Relaxed surfaces of Ir2SnTeSb4 (Pnnm)

Miller indices refer to the conventional cell with roughly a = 9.3 Å, b = 9.3 Å, c = 9.3 Å. A slab's termination, or an adsorbate's site, needn't be the most stable one. Unless it was free, the lattice is the bulk crystal's, which may come from another functional.

A (100) slab (16 Ir, 32 Sb, 8 Sn and 8 Te atoms), relaxed in r2SCAN with the first 32 atoms held:
64
Lattice="9.3296 0 0 0 9.3733 0 0 0 31.5972" pbc="T T F"
Te 1.396 0 11.844
Sb 4.676 1.499 11.835
Sb 4.676 7.874 11.835
Sn 7.849 0 12.047
Ir 2.336 2.329 12.733
Ir 7.001 2.357 12.745
Ir 2.336 7.044 12.733
Ir 7.001 7.016 12.745
Sn 3.184 4.687 13.431
Sb 0.011 3.187 13.644
Te 6.061 4.687 13.634
Sb 0.011 6.186 13.644
Sb 3.17 1.44 15.064
Sb 6.16 1.44 15.088
Sb 3.17 7.933 15.064
Sb 6.16 7.933 15.088
Sb 9.319 3.187 16.509
Te 3.268 4.687 16.519
Sb 9.319 6.186 16.509
Sn 6.146 4.687 16.722
Ir 6.994 2.329 17.42
Ir 2.329 2.357 17.407
Ir 2.329 7.016 17.407
Ir 6.994 7.044 17.42
Sn 1.481 0 18.105
Te 7.933 0 18.308
Sb 4.654 1.499 18.318
Sb 4.654 7.874 18.318
Sb 1.495 3.247 19.739
Sb 1.495 6.127 19.739
Sb 7.834 3.247 19.763
Sb 7.834 6.127 19.763
Sb 9.296 3.2 7.233
Sb 9.296 6.173 7.233
Te 3.299 4.687 7.268
Sn 6.071 4.687 7.759
Ir 2.283 2.432 8.166
Ir 7.051 2.382 8.238
Ir 2.283 6.942 8.166
Ir 7.051 6.991 8.238
Sn 1.518 0 8.703
Te 7.964 0 8.949
Sb 4.648 1.472 8.89
Sb 4.648 7.901 8.89
Sb 1.49 3.24 10.412
Sb 1.49 6.134 10.412
Sb 7.887 3.241 10.471
Sb 7.887 6.132 10.471
Te 1.449 0 21.204
Sb 4.722 1.478 21.234
Sb 4.722 7.896 21.234
Sn 7.907 0 21.449
Ir 2.394 2.338 22.064
Ir 7.052 2.367 22.115
Ir 2.394 7.035 22.064
Ir 7.052 7.006 22.115
Sn 3.347 4.687 22.433
Sb 0.062 3.291 22.905
Sb 0.062 6.083 22.905
Te 6.061 4.687 23.071
Sb 6.043 1.39 24.361
Sb 6.043 7.983 24.361
Sb 3.101 1.464 24.483
Sb 3.101 7.909 24.483

A (100) slab (16 Ir, 32 Sb, 8 Sn and 8 Te atoms), relaxed in r2SCAN with the first 32 atoms held:
64
Lattice="9.3296 0 0 0 9.3733 0 0 0 31.5972" pbc="T T F"
Te 1.396 0 11.844
Sb 4.676 1.499 11.835
Sb 4.676 7.874 11.835
Sn 7.849 0 12.047
Ir 2.336 2.329 12.733
Ir 7.001 2.357 12.745
Ir 2.336 7.044 12.733
Ir 7.001 7.016 12.745
Sn 3.184 4.687 13.431
Sb 0.011 3.187 13.644
Te 6.061 4.687 13.634
Sb 0.011 6.186 13.644
Sb 3.17 1.44 15.064
Sb 6.16 1.44 15.088
Sb 3.17 7.933 15.064
Sb 6.16 7.933 15.088
Sb 9.319 3.187 16.509
Te 3.268 4.687 16.519
Sb 9.319 6.186 16.509
Sn 6.146 4.687 16.722
Ir 6.994 2.329 17.42
Ir 2.329 2.357 17.407
Ir 2.329 7.016 17.407
Ir 6.994 7.044 17.42
Sn 1.481 0 18.105
Te 7.933 0 18.308
Sb 4.654 1.499 18.318
Sb 4.654 7.874 18.318
Sb 1.495 3.247 19.739
Sb 1.495 6.127 19.739
Sb 7.834 3.247 19.763
Sb 7.834 6.127 19.763
Sb 9.288 3.2 7.233
Sb 9.288 6.173 7.233
Te 3.293 4.687 7.273
Sn 6.066 4.687 7.755
Ir 2.278 2.431 8.166
Ir 7.044 2.381 8.238
Ir 2.278 6.942 8.166
Ir 7.044 6.992 8.238
Sn 1.511 0 8.7
Te 7.956 0 8.948
Sb 4.643 1.473 8.889
Sb 4.643 7.9 8.889
Sb 1.489 3.24 10.414
Sb 1.489 6.133 10.414
Sb 7.882 3.241 10.469
Sb 7.882 6.132 10.469
Te 1.438 0 21.214
Sb 4.72 1.478 21.243
Sb 4.72 7.895 21.243
Sn 7.893 0 21.462
Ir 2.382 2.342 22.076
Ir 7.044 2.366 22.114
Ir 2.382 7.032 22.076
Ir 7.044 7.007 22.114
Sn 3.343 4.687 22.44
Sb 0.052 3.281 22.887
Sb 0.052 6.092 22.887
Te 6.052 4.687 23.066
Sb 6.128 1.417 24.424
Sb 3.197 1.453 24.446
Sb 3.197 7.92 24.446
Sb 6.128 7.957 24.424

A (010) slab (16 Ir, 32 Sb, 8 Sn and 8 Te atoms), relaxed in r2SCAN:
64
Lattice="9.349 0 0 0 9.3733 0 0 0 33.0008" pbc="T T F"
Sb 9.334 3.089 7.84
Sb 9.334 6.284 7.84
Te 6.153 0 8.34
Sn 3.132 0 8.792
Sb 4.653 3.278 8.858
Sb 4.653 6.095 8.858
Ir 7.042 2.297 9.494
Ir 2.248 2.367 9.517
Ir 2.248 7.006 9.517
Ir 7.042 7.076 9.494
Sn 7.712 4.687 10.233
Sb 9.316 1.412 10.441
Sb 9.316 7.961 10.441
Te 1.452 4.687 10.488
Sb 3.237 1.51 11.822
Sb 6.122 1.497 11.806
Sb 3.237 7.863 11.822
Sb 6.122 7.876 11.806
Te 7.905 4.687 13.201
Sn 1.647 4.687 13.339
Sb 0.003 1.438 13.416
Sb 0.003 7.935 13.416
Ir 2.34 2.327 14.186
Ir 7.007 2.361 14.165
Ir 2.34 7.046 14.186
Ir 7.007 7.012 14.165
Sn 6.289 0 14.996
Sb 4.684 3.249 15.003
Sb 4.684 6.125 15.003
Te 3.233 0 15.117
Sb 1.439 3.195 16.504
Sb 7.91 3.195 16.497
Sb 1.439 6.178 16.504
Sb 7.91 6.178 16.497
Te 6.116 0 17.884
Sn 3.06 0 18.004
Sb 4.665 3.249 17.997
Sb 4.665 6.125 17.997
Ir 7.009 2.327 18.815
Ir 2.342 2.361 18.836
Ir 2.342 7.012 18.836
Ir 7.009 7.046 18.815
Sb 9.346 1.438 19.585
Sb 9.346 7.935 19.585
Sn 7.702 4.687 19.662
Te 1.444 4.687 19.8
Sb 3.227 1.497 21.194
Sb 6.112 1.51 21.179
Sb 3.227 7.876 21.194
Sb 6.112 7.863 21.179
Te 7.897 4.687 22.513
Sb 0.033 1.412 22.559
Sb 0.033 7.961 22.559
Sn 1.637 4.687 22.768
Ir 2.307 2.297 23.507
Ir 7.102 2.367 23.484
Ir 7.102 7.006 23.484
Ir 2.307 7.076 23.507
Sb 4.696 3.278 24.142
Sb 4.696 6.095 24.142
Sn 6.217 0 24.209
Te 3.196 0 24.66
Sb 0.015 3.089 25.16
Sb 0.015 6.284 25.16

A (100) slab (16 Ir, 32 Sb, 8 Sn and 8 Te atoms), relaxed in r2SCAN:
64
Lattice="9.3296 0 0 0 9.3733 0 0 0 33.0418" pbc="T T F"
Sb 1.534 4.692 7.809
Sb 7.81 4.692 7.847
Te 1.358 0.006 8.533
Sb 4.689 1.517 8.632
Sb 4.689 7.868 8.634
Sn 7.911 0.006 9.035
Ir 2.36 2.421 9.475
Ir 6.994 2.429 9.538
Ir 2.36 6.963 9.473
Ir 6.994 6.956 9.538
Sb 0.026 3.215 10.387
Sn 3.256 4.692 10.353
Sb 0.026 6.171 10.386
Te 6.064 4.693 10.529
Sb 3.146 1.457 11.784
Sb 3.145 7.927 11.784
Sb 6.136 1.453 11.854
Sb 6.136 7.932 11.854
Sb 9.315 3.195 13.283
Sb 9.315 6.189 13.282
Te 3.279 4.692 13.364
Sn 6.159 4.692 13.585
Ir 6.994 2.327 14.207
Ir 2.326 2.36 14.173
Ir 2.326 7.024 14.173
Ir 6.994 7.057 14.207
Sn 1.474 0.005 14.86
Te 7.933 0.005 15.087
Sb 4.649 1.494 15.084
Sb 4.648 7.89 15.084
Sb 1.486 3.242 16.501
Sb 7.844 3.242 16.541
Sb 1.485 6.142 16.501
Sb 7.844 6.142 16.541
Te 1.396 0.005 17.954
Sb 4.681 1.494 17.957
Sb 4.681 7.89 17.957
Sn 7.855 0.005 18.182
Ir 2.336 2.327 18.835
Ir 2.336 7.057 18.835
Ir 7.004 2.36 18.868
Ir 7.004 7.024 18.869
Sn 3.17 4.692 19.457
Te 6.05 4.692 19.678
Sb 0.015 3.195 19.759
Sb 0.015 6.189 19.76
Sb 3.193 1.453 21.188
Sb 3.193 7.932 21.188
Sb 6.184 1.457 21.258
Sb 6.184 7.927 21.258
Te 3.265 4.693 22.513
Sb 9.304 3.215 22.655
Sn 6.074 4.692 22.688
Sb 9.304 6.171 22.656
Ir 2.335 2.429 23.504
Ir 2.336 6.956 23.504
Ir 6.97 2.421 23.567
Ir 6.97 6.963 23.568
Sn 1.418 0.006 24.007
Sb 4.641 1.517 24.41
Sb 4.641 7.868 24.408
Te 7.972 0.006 24.509
Sb 1.519 4.692 25.195
Sb 7.796 4.692 25.233

A (001) slab (16 Ir, 32 Sb, 8 Sn and 8 Te atoms), relaxed in r2SCAN with the first 32 atoms held:
64
Lattice="9.349 0 0 0 9.3296 0 0 0 31.6264" pbc="T T F"
Te 6.117 1.396 11.847
Sn 3.029 1.481 11.847
Sn 6.32 7.849 11.847
Te 3.232 7.933 11.847
Sb 9.337 3.17 13.287
Sb 3.242 4.654 13.346
Sb 6.107 4.676 13.346
Sb 0.012 6.16 13.287
Ir 2.331 2.329 14.204
Ir 7.005 2.336 14.176
Ir 2.344 6.994 14.176
Ir 7.018 7.001 14.204
Sb 7.916 0.011 15.034
Sb 1.433 9.319 15.034
Sb 4.663 1.495 15.093
Sb 4.686 7.834 15.093
Sn 7.704 3.184 16.533
Te 1.443 3.268 16.533
Sn 1.645 6.146 16.533
Te 7.906 6.061 16.533
Sb 7.916 0.011 18.033
Sb 4.663 1.495 17.973
Sb 4.686 7.834 17.973
Sb 1.433 9.319 18.033
Ir 2.331 2.329 18.863
Ir 7.005 2.336 18.89
Ir 2.344 6.994 18.89
Ir 7.018 7.001 18.863
Sb 3.242 4.654 19.72
Sb 6.107 4.676 19.72
Sb 9.337 3.17 19.78
Sb 0.012 6.16 19.78
Te 1.52 3.127 7.039
Te 7.829 6.203 7.039
Sn 7.935 3.305 7.233
Sn 1.414 6.024 7.233
Sb 4.674 1.395 8.669
Sb 4.675 7.935 8.669
Sb 8.025 0.011 9.036
Sb 1.324 9.318 9.036
Ir 2.338 2.341 9.48
Ir 7.019 2.357 9.506
Ir 2.33 6.973 9.506
Ir 7.011 6.989 9.48
Sb 3.246 4.654 10.326
Sb 6.103 4.676 10.326
Sb 0.005 3.201 10.389
Sb 9.344 6.128 10.389
Te 6.085 1.401 21.173
Sn 3.079 1.483 21.18
Sn 6.27 7.847 21.18
Te 3.264 7.928 21.173
Sb 3.24 4.661 22.722
Sb 6.109 4.669 22.722
Sb 9.34 3.2 22.754
Sb 0.009 6.129 22.754
Ir 6.939 2.256 23.402
Ir 2.41 7.073 23.402
Ir 2.385 2.289 23.468
Ir 6.964 7.04 23.468
Sb 1.385 0.002 24.06
Sb 7.964 9.328 24.06
Sb 4.667 1.509 24.404
Sb 4.682 7.821 24.404

A (110) slab (16 Ir, 32 Sb, 8 Sn and 8 Te atoms), relaxed in r2SCAN with the first 22 atoms held:
64
Lattice="9.3733 0 0 0 13.2078 0 0 0 26.5869" pbc="T T F"
Ir 2.329 3.309 11.527
Ir 7.044 3.309 11.527
Ir 2.329 9.927 11.531
Ir 7.044 9.927 11.531
Sb 1.499 1.02 12.548
Sb 7.874 1.02 12.548
Sb 3.187 7.639 12.533
Sb 6.186 7.639 12.533
Sn 4.687 3.204 12.62
Te 0 9.892 12.823
Sb 1.44 4.37 13.764
Sb 7.933 4.37 13.764
Sb 3.247 10.991 13.781
Sb 6.127 10.991 13.781
Sn 0 7.716 14.716
Ir 2.357 0.023 14.838
Ir 7.016 0.023 14.838
Te 4.687 1.315 14.8
Ir 2.357 6.623 14.824
Ir 7.016 6.623 14.824
Te 4.687 5.33 14.861
Sn 0 12.137 14.945
Sb 3.238 4.451 7.249
Sb 6.135 4.451 7.249
Sb 1.443 11.057 7.205
Sb 7.93 11.057 7.205
Te 4.687 7.97 8.154
Sn 0 1.022 8.286
Ir 2.348 0.029 8.411
Ir 7.025 0.029 8.411
Ir 2.433 6.645 8.417
Ir 6.94 6.645 8.417
Te 4.687 12.112 8.362
Sn 0 5.871 8.505
Sb 3.257 2.311 9.242
Sb 6.116 2.311 9.242
Sb 1.447 8.943 9.24
Sb 7.926 8.943 9.24
Te 0 3.45 10.183
Sn 4.687 10.029 10.359
Sb 3.222 5.559 10.54
Sb 6.151 5.559 10.54
Sb 1.497 12.184 10.54
Sb 7.876 12.184 10.54
Sb 1.437 2.271 15.843
Sb 7.936 2.271 15.843
Sb 3.243 8.845 15.834
Sb 6.13 8.845 15.834
Te 0 10.009 16.874
Sn 4.687 3.392 17.16
Sb 1.494 5.652 17.16
Sb 7.879 5.652 17.16
Sb 3.183 12.26 17.192
Sb 6.19 12.26 17.192
Ir 2.199 3.273 18.021
Ir 7.174 3.273 18.021
Ir 2.358 9.834 18.002
Ir 7.015 9.834 18.002
Sn 4.687 9.725 18.936
Sb 3.256 1.149 19.223
Sb 6.118 1.149 19.223
Sb 1.472 7.675 19.243
Sb 7.901 7.675 19.243
Te 0 2.914 19.313

A (010) slab (32 Ir, 64 Sb, 16 Sn and 16 Te atoms), relaxed in r2SCAN:
128
Lattice="9.3733 0 0 0 18.6981 0 0 0 33.0008" pbc="T T F"
Sb 1.483 15.537 7.064
Sb 7.89 15.537 7.064
Sb 1.443 12.642 7.176
Sb 7.931 12.642 7.176
Te 4.687 10.807 8.287
Te 4.687 1.472 8.529
Sn 4.687 17.174 8.805
Sn 4.687 7.917 8.9
Sb 1.365 0.033 9.005
Sb 8.009 0.033 9.005
Sb 1.389 9.292 8.96
Sb 7.984 9.292 8.96
Ir 2.384 11.649 9.464
Ir 6.99 11.649 9.464
Ir 2.325 16.362 9.466
Ir 7.048 16.362 9.466
Ir 2.436 2.272 9.644
Ir 6.937 2.272 9.644
Ir 2.371 7.06 9.684
Ir 7.002 7.06 9.684
Sn 0 3.064 10.225
Sn 0 12.397 10.212
Sb 3.255 4.666 10.343
Sb 6.118 4.666 10.343
Te 0 6.055 10.291
Sb 3.249 13.998 10.267
Sb 6.124 13.998 10.267
Te 0 15.437 10.365
Sb 3.203 10.821 11.817
Sb 6.17 10.821 11.817
Sb 3.18 17.267 11.825
Sb 6.193 17.267 11.825
Sb 3.21 1.446 11.908
Sb 6.163 1.446 11.908
Sb 3.194 7.954 11.911
Sb 6.179 7.954 11.911
Te 0 3.22 13.174
Te 0 12.575 13.175
Sb 3.244 4.686 13.334
Sb 6.129 4.686 13.334
Sn 0 6.281 13.258
Sb 3.244 14.034 13.287
Sb 6.13 14.034 13.287
Sn 0 15.636 13.272
Ir 2.323 2.348 14.195
Ir 7.05 2.348 14.195
Ir 2.343 7.009 14.19
Ir 7.03 7.009 14.19
Ir 2.326 11.696 14.152
Ir 7.047 11.696 14.152
Ir 2.353 16.362 14.151
Ir 7.021 16.362 14.151
Sb 1.437 0.009 15.01
Sb 7.936 0.009 15.01
Sb 1.438 9.364 15.009
Sb 7.935 9.364 15.009
Sn 4.687 10.993 14.985
Sn 4.687 1.675 15.065
Te 4.687 7.891 15.138
Te 4.687 17.258 15.078
Sb 1.49 3.243 16.529
Sb 7.883 3.243 16.529
Sb 1.49 6.107 16.511
Sb 7.883 6.107 16.511
Sb 1.49 12.591 16.49
Sb 7.883 12.591 16.49
Sb 1.49 15.455 16.472
Sb 7.883 15.455 16.472
Te 4.687 1.44 17.923
Te 4.687 10.807 17.863
Sn 4.687 17.023 17.936
Sn 4.687 7.705 18.016
Sb 1.438 9.334 17.992
Sb 7.935 9.334 17.992
Sb 1.437 18.689 17.991
Sb 7.936 18.689 17.991
Ir 2.326 7.002 18.849
Ir 7.047 7.002 18.849
Ir 2.343 11.689 18.811
Ir 7.03 11.689 18.811
Ir 2.323 16.35 18.806
Ir 7.05 16.35 18.806
Ir 2.353 2.336 18.85
Ir 7.021 2.336 18.85
Sn 0 3.062 19.729
Sb 3.244 4.664 19.714
Sb 6.13 4.664 19.714
Sn 0 12.417 19.743
Sb 3.244 14.012 19.667
Sb 6.129 14.012 19.667
Te 0 6.123 19.826
Te 0 15.478 19.827
Sb 3.194 10.744 21.089
Sb 6.179 10.744 21.089
Sb 3.21 17.252 21.093
Sb 6.163 17.252 21.093
Sb 3.18 1.431 21.176
Sb 6.193 1.431 21.176
Sb 3.203 7.877 21.184
Sb 6.17 7.877 21.184
Te 0 3.261 22.635
Sb 3.249 4.7 22.734
Sb 6.124 4.7 22.734
Te 0 12.643 22.71
Sb 3.255 14.032 22.658
Sb 6.118 14.032 22.658
Sn 0 6.301 22.788
Sn 0 15.634 22.776
Ir 2.371 11.638 23.317
Ir 7.002 11.638 23.317
Ir 2.436 16.427 23.357
Ir 6.937 16.427 23.357
Ir 2.325 2.337 23.535
Ir 7.048 2.337 23.535
Ir 2.384 7.049 23.536
Ir 6.99 7.049 23.536
Sb 1.389 9.406 24.041
Sb 7.984 9.406 24.041
Sb 1.365 18.665 23.996
Sb 8.009 18.665 23.996
Sn 4.687 10.781 24.101
Sn 4.687 1.524 24.196
Te 4.687 17.226 24.472
Te 4.687 7.891 24.713
Sb 1.443 6.056 25.824
Sb 7.931 6.056 25.824
Sb 1.483 3.161 25.936
Sb 7.89 3.161 25.936

A (100) slab (32 Ir, 64 Sb, 16 Sn and 16 Te atoms), relaxed in r2SCAN:
128
Lattice="9.3733 0 0 0 18.6592 0 0 0 33.0418" pbc="T T F"
Sb 1.463 12.444 7.142
Sb 7.91 12.444 7.142
Sb 1.4 15.374 7.219
Sb 7.973 15.374 7.219
Te 4.687 15.378 8.519
Sb 3.213 0.073 8.675
Sb 6.16 0.073 8.675
Te 4.687 6.026 8.713
Sb 3.26 9.359 8.684
Sb 6.114 9.359 8.684
Sn 4.687 3.271 9.214
Sn 4.687 12.656 9.164
Ir 2.342 11.696 9.542
Ir 7.031 11.696 9.542
Ir 2.365 16.368 9.476
Ir 7.008 16.368 9.476
Ir 2.434 7.062 9.597
Ir 6.939 7.062 9.597
Ir 2.386 2.286 9.685
Ir 6.988 2.286 9.685
Sn 0 7.844 10.116
Sn 0 17.21 10.15
Sb 1.474 4.698 10.258
Sb 7.899 4.698 10.258
Te 0 1.402 10.393
Te 0 10.739 10.399
Sb 1.474 14.031 10.357
Sb 7.9 14.031 10.357
Sb 3.242 17.119 11.828
Sb 6.132 17.119 11.828
Sb 3.248 1.423 11.92
Sb 6.125 1.423 11.92
Sb 3.244 7.861 11.856
Sb 6.129 7.861 11.856
Sb 3.239 10.818 11.884
Sb 6.134 10.818 11.884
Sb 1.497 4.651 13.184
Sb 7.876 4.651 13.184
Te 0 7.924 13.254
Sb 1.486 13.98 13.272
Sb 7.887 13.98 13.272
Te 0 17.255 13.278
Sn 0 1.473 13.495
Sn 0 10.799 13.489
Ir 2.353 2.329 14.192
Ir 7.021 2.329 14.192
Ir 2.325 6.986 14.165
Ir 7.048 6.986 14.165
Ir 2.352 11.661 14.208
Ir 7.021 11.661 14.208
Ir 2.327 16.311 14.186
Ir 7.046 16.311 14.186
Sn 4.687 6.137 14.867
Sn 4.687 15.465 14.882
Te 4.687 3.267 15.079
Sb 3.182 9.314 15.089
Sb 6.191 9.314 15.089
Te 4.687 12.593 15.091
Sb 3.184 18.639 15.093
Sb 6.19 18.639 15.093
Sb 1.44 3.179 16.523
Sb 7.933 3.179 16.523
Sb 1.439 6.154 16.491
Sb 7.934 6.154 16.491
Sb 1.44 15.48 16.519
Sb 7.933 15.48 16.519
Sb 1.439 12.505 16.551
Sb 7.934 12.505 16.551
Sb 3.184 0.02 17.949
Sb 6.19 0.02 17.949
Te 4.687 6.066 17.951
Sb 3.182 9.345 17.953
Sb 6.191 9.345 17.953
Te 4.687 15.392 17.963
Sn 4.687 3.194 18.159
Sn 4.687 12.522 18.174
Ir 2.352 6.998 18.834
Ir 7.021 6.998 18.834
Ir 2.353 16.33 18.85
Ir 7.021 16.33 18.85
Ir 2.327 2.349 18.856
Ir 7.046 2.349 18.856
Ir 2.325 11.674 18.876
Ir 7.048 11.674 18.876
Sn 0 17.186 19.547
Sn 0 7.86 19.552
Te 0 1.405 19.764
Sb 1.486 4.679 19.769
Sb 7.887 4.679 19.769
Te 0 10.735 19.787
Sb 1.497 14.008 19.858
Sb 7.876 14.008 19.858
Sb 3.248 17.236 21.122
Sb 6.125 17.236 21.122
Sb 3.242 1.54 21.214
Sb 6.132 1.54 21.214
Sb 3.239 7.841 21.158
Sb 6.134 7.841 21.158
Sb 3.244 10.798 21.186
Sb 6.129 10.798 21.186
Te 0 7.921 22.643
Te 0 17.257 22.649
Sb 1.474 4.628 22.685
Sb 7.9 4.628 22.685
Sb 1.474 13.961 22.784
Sb 7.899 13.961 22.784
Sn 0 1.449 22.892
Sn 0 10.816 22.926
Ir 2.434 11.598 23.444
Ir 6.939 11.598 23.444
Ir 2.386 16.373 23.357
Ir 6.988 16.373 23.357
Ir 2.342 6.963 23.5
Ir 7.031 6.963 23.5
Ir 2.365 2.291 23.566
Ir 7.008 2.291 23.566
Sn 4.687 15.388 23.827
Sn 4.687 6.004 23.878
Te 4.687 12.633 24.329
Sb 3.26 9.3 24.357
Sb 6.114 9.3 24.357
Sb 3.213 18.586 24.367
Sb 6.16 18.586 24.367
Te 4.687 3.281 24.522
Sb 1.4 3.285 25.822
Sb 7.973 3.285 25.822
Sb 1.463 6.216 25.9
Sb 7.91 6.216 25.9
